Relaxed structures: P63/mmc Nb2GaC(0001) on Fm-3m Al(111)

7 cells of Nb2GaC(0001) on 9 of Al(111), with [1-540] along [10-1]; the film is strained by +2.0% and +2.0% in the plane and −1.9% along its normal. The learned potential PET-MAD placed the film on the substrate, for up to three pairs of terminations. DFT then relaxed up to 6 Å on each side of the interface, with the rest of the substrate held and the rest of the film rigid, and the same atoms of each slab alone.

The interface (54 Al, 14 C, 14 Ga and 28 Nb atoms), relaxed in r2SCAN+rVV10:
110
Lattice="8.4381 0 0 -4.219 7.3076 0 0 0 38.4" pbc="T T F"
Al 1.405 0.803 6.733
Al 4.217 0.803 6.733
Al 7.03 0.803 6.733
Al -0.002 3.239 6.733
Al 2.811 3.239 6.733
Al 5.624 3.239 6.733
Al -1.408 5.675 6.733
Al 1.405 5.675 6.733
Al 4.217 5.675 6.733
Al 0.002 1.62 9.052
Al 2.814 1.62 9.052
Al 5.627 1.62 9.052
Al -1.405 4.056 9.052
Al 1.408 4.056 9.052
Al 4.221 4.056 9.052
Al -2.811 6.492 9.052
Al 0.002 6.492 9.052
Al 2.814 6.492 9.052
Al 0 0 11.348
Al 2.813 0 11.348
Al 5.625 0 11.348
Al -1.406 2.436 11.348
Al 1.406 2.436 11.348
Al 4.219 2.436 11.348
Al -2.813 4.872 11.348
Al 0 4.872 11.348
Al 2.813 4.872 11.348
Al 1.406 0.812 13.644
Al 4.219 0.812 13.644
Al 7.032 0.812 13.644
Al 0 3.248 13.644
Al 2.813 3.248 13.644
Al 5.625 3.248 13.644
Al -1.406 5.684 13.644
Al 1.406 5.684 13.644
Al 4.219 5.684 13.644
Al 0.04 1.59 15.931
Al 2.84 1.614 15.943
Al 5.677 1.629 15.869
Al 2.87 6.43 15.869
Al -0.009 6.466 15.874
Al -1.363 4.033 15.986
Al 1.44 4.022 15.951
Al 4.252 4.018 15.979
Al -2.799 6.478 15.992
Al 1.453 7.25 17.875
Al -0.145 5.002 18.249
Al 2.954 0.18 18.274
Al -1.259 2.244 18.275
Al 1.416 2.403 18.327
Al 4.493 2.439 18.276
Al 2.638 4.779 18.278
Al 5.647 4.827 18.319
Al 4.189 7.039 18.27
Nb 5.603 0.022 20.543
Nb 0.198 1.094 20.602
Nb 3.159 2.073 20.602
Nb 6.176 3.15 20.617
Nb 0.852 4.143 20.6
Nb 3.861 5.253 20.619
Nb -1.606 6.198 20.607
C 1.994 0.675 21.794
C 4.999 1.73 21.789
C -0.425 2.806 21.796
C 2.625 3.837 21.808
C 0.209 5.921 21.771
C 3.184 6.978 21.769
C 5.613 4.871 21.854
Nb 3.794 0.348 22.985
Nb 6.808 1.39 22.984
Nb 1.38 2.442 23.004
Nb 4.394 3.47 22.998
Nb -1.008 4.53 22.992
Nb 1.988 5.582 22.978
Nb -3.441 6.625 22.993
Ga 5.619 0.003 25.12
Ga 0.194 1.047 25.12
Ga 3.208 2.091 25.12
Ga 6.221 3.135 25.12
Ga 0.797 4.179 25.12
Ga 3.81 5.223 25.12
Ga -1.614 6.267 25.12
Nb 3.807 0.352 27.247
Nb 6.82 1.395 27.247
Nb 1.396 2.439 27.247
Nb 4.409 3.483 27.247
Nb -1.015 4.527 27.247
Nb 1.998 5.571 27.247
Nb -3.426 6.615 27.247
C 1.997 0.699 28.44
C 5.011 1.743 28.44
C -0.414 2.787 28.44
C 2.6 3.831 28.44
C 5.614 4.875 28.44
C 0.189 5.919 28.44
C 3.203 6.962 28.44
Nb 5.616 0.002 29.638
Nb 0.191 1.046 29.638
Nb 3.205 2.09 29.638
Nb 6.218 3.134 29.638
Nb 0.794 4.178 29.638
Nb 3.807 5.222 29.638
Nb -1.617 6.266 29.638
Ga 3.815 0.348 31.715
Ga 6.829 1.392 31.715
Ga 1.404 2.436 31.715
Ga 4.418 3.48 31.715
Ga -1.007 4.524 31.715
Ga 2.007 5.567 31.715
Ga -3.417 6.611 31.715

The strained slab of P63/mmc Nb2GaC(0001) alone (14 C, 14 Ga and 28 Nb atoms), relaxed in r2SCAN+rVV10:
56
Lattice="8.4381 0 0 -4.219 7.3076 0 0 0 25.6" pbc="T T F"
Nb 0.212 1.015 7.255
Nb 3.226 2.059 7.255
Nb 6.24 3.103 7.255
Nb 0.815 4.147 7.255
Nb 3.829 5.191 7.255
Nb -1.596 6.235 7.255
Nb 1.418 7.279 7.255
C 2.01 0.672 8.367
C 5.023 1.716 8.367
C -0.401 2.76 8.367
C 2.613 3.804 8.367
C 5.626 4.848 8.367
C 0.202 5.892 8.367
C 3.215 6.936 8.367
Nb 3.806 0.328 9.588
Nb 6.82 1.372 9.587
Nb 1.395 2.416 9.587
Nb 4.409 3.46 9.588
Nb -1.016 4.504 9.587
Nb 1.998 5.548 9.587
Nb -3.426 6.591 9.587
Ga 0.202 1.023 11.727
Ga 3.216 2.067 11.727
Ga 6.23 3.111 11.727
Ga 0.805 4.155 11.727
Ga 3.819 5.199 11.727
Ga -1.606 6.243 11.727
Ga 1.408 7.287 11.727
Nb 3.815 0.327 13.853
Nb 6.828 1.371 13.853
Nb 1.404 2.415 13.853
Nb 4.418 3.459 13.853
Nb -1.007 4.503 13.853
Nb 2.007 5.547 13.853
Nb -3.418 6.591 13.853
C 2.006 0.675 15.046
C 5.019 1.719 15.046
C -0.405 2.763 15.046
C 2.608 3.807 15.046
C 5.622 4.851 15.046
C 0.197 5.894 15.046
C 3.211 6.938 15.046
Nb 0.199 1.022 16.244
Nb 3.213 2.066 16.244
Nb 6.227 3.11 16.244
Nb 0.802 4.154 16.244
Nb 3.816 5.198 16.244
Nb -1.609 6.242 16.244
Nb 1.405 7.286 16.244
Ga 3.824 0.324 18.321
Ga 6.837 1.367 18.321
Ga 1.413 2.412 18.321
Ga 4.426 3.455 18.321
Ga -0.998 4.499 18.321
Ga 2.015 5.543 18.321
Ga -3.409 6.587 18.321
